Relaxed crystal structures

Li3H2 (R-3m), relaxed in vdW-DF3-opt2:
{"group": "R-3m", "cell": {"a": 2.818, "c": 21.89}, "sites": [["Li", "3a", 0, 0, 0], ["Li", "6c", 0, 0, 0.2266], ["H", "6c", 0, 0, 0.3875]]}

Cu2H (P-3m1), relaxed in vdW-DF3-opt2:
{"group": "P-3m1", "cell": {"a": 2.619, "c": 4.378}, "sites": [["Cu", "2d", "1/3", "2/3", 0.2652], ["H", "1a", 0, 0, 0]]}

Li4AgH3 (R-3m), relaxed in vdW-DF3-opt2:
{"group": "R-3m", "cell": {"a": 2.832, "c": 34.811}, "sites": [["Ag", "3a", 0, 0, 0], ["H", "3b", 0, 0, 0.5], ["Li", "6c", 0, 0, 0.1335], ["H", "6c", 0, 0, 0.2338], ["Li", "6c", 0, 0, 0.3997]]}

Li4AuH3 (R-3m), relaxed in vdW-DF3-opt2:
{"group": "R-3m", "cell": {"a": 2.842, "c": 34.319}, "sites": [["Au", "3a", 0, 0, 0], ["H", "3b", 0, 0, 0.5], ["Li", "6c", 0, 0, 0.1331], ["H", "6c", 0, 0, 0.2345], ["Li", "6c", 0, 0, 0.3986]]}

Li3Ag2H2 (R-3m), relaxed in vdW-DF3-opt2:
{"group": "R-3m", "cell": {"a": 2.839, "c": 34.979}, "sites": [["Li", "3a", 0, 0, 0], ["Ag", "6c", 0, 0, 0.1309], ["H", "6c", 0, 0, 0.2998], ["Li", "6c", 0, 0, 0.3997]]}

Li3AgH2 (P-3m1), relaxed in vdW-DF3-opt2:
{"group": "P-3m1", "cell": {"a": 2.853, "c": 9.189}, "sites": [["Ag", "1a", 0, 0, 0], ["Li", "1b", 0, 0, 0.5], ["Li", "2d", "1/3", "2/3", 0.2476], ["H", "2d", "1/3", "2/3", 0.6277]]}

Li4AgH3 (P3m1), relaxed in vdW-DF3-opt2:
{"group": "P3m1", "cell": {"a": 2.855, "c": 11.437}, "sites": [["Ag", "1a", 0, 0, 0], ["Li", "1b", "1/3", "2/3", 0.1974], ["H", "1c", "2/3", "1/3", 0.2977], ["Li", "1a", 0, 0, 0.4002], ["H", "1b", "1/3", "2/3", 0.5012], ["Li", "1c", "2/3", "1/3", 0.6012], ["H", "1a", 0, 0, 0.7051], ["Li", "1b", "1/3", "2/3", 0.8032]]}

Li3Ag2H3 (I4/mmm), relaxed in vdW-DF3-opt2:
{"group": "I4/mmm", "cell": {"a": 2.904, "c": 19.837}, "sites": [["Li", "2a", 0, 0, 0], ["H", "2b", 0, 0, 0.5], ["H", "4e", 0, 0, 0.1001], ["Li", "4e", 0, 0, 0.3983], ["Ag", "4e", 0, 0, 0.1999]]}

Li4AgH3 (R-3m), relaxed in optB86b-vdW:
{"group": "R-3m", "cell": {"a": 2.84, "c": 34.938}, "sites": [["Ag", "3a", 0, 0, 0], ["H", "3b", 0, 0, 0.5], ["Li", "6c", 0, 0, 0.1334], ["H", "6c", 0, 0, 0.2339], ["Li", "6c", 0, 0, 0.3996]]}

Li4CuH3 (R-3m), relaxed in vdW-DF3-opt2:
{"group": "R-3m", "cell": {"a": 2.699, "c": 34.019}, "sites": [["Cu", "3a", 0, 0, 0], ["H", "3b", 0, 0, 0.5], ["Li", "6c", 0, 0, 0.1328], ["H", "6c", 0, 0, 0.2353], ["Li", "6c", 0, 0, 0.3977]]}

Li3Ag3H2 (R-3m), relaxed in vdW-DF3-opt2:
{"group": "R-3m", "cell": {"a": 2.862, "c": 41.868}, "sites": [["Li", "3a", 0, 0, 0], ["Ag", "3b", 0, 0, 0.5], ["Ag", "6c", 0, 0, 0.1089], ["Li", "6c", 0, 0, 0.2778], ["H", "6c", 0, 0, 0.3613]]}

Li4AgH3 (R-3m), relaxed in vdW-DF3-opt2:
{"group": "R-3m", "cell": {"a": 2.839, "c": 69.042}, "sites": [["Li", "3a", 0, 0, 0], ["Li", "3b", 0, 0, 0.5], ["H", "6c", 0, 0, 0.0829], ["Li", "6c", 0, 0, 0.1332], ["H", "6c", 0, 0, 0.1834], ["Li", "6c", 0, 0, 0.2334], ["Ag", "6c", 0, 0, 0.3003], ["Li", "6c", 0, 0, 0.3997], ["H", "6c", 0, 0, 0.4498]]}

Li4AgH3 (I4mm), relaxed in vdW-DF3-opt2:
{"group": "I4mm", "cell": {"a": 2.928, "c": 19.07}, "sites": [["Li", "2a", 0, 0, 0], ["H", "2a", 0, 0, 0.4978], ["H", "2a", 0, 0, 0.1006], ["Li", "2a", 0, 0, 0.606], ["H", "2a", 0, 0, 0.893], ["Li", "2a", 0, 0, 0.3975], ["Ag", "2a", 0, 0, 0.2087], ["Li", "2a", 0, 0, 0.7946]]}
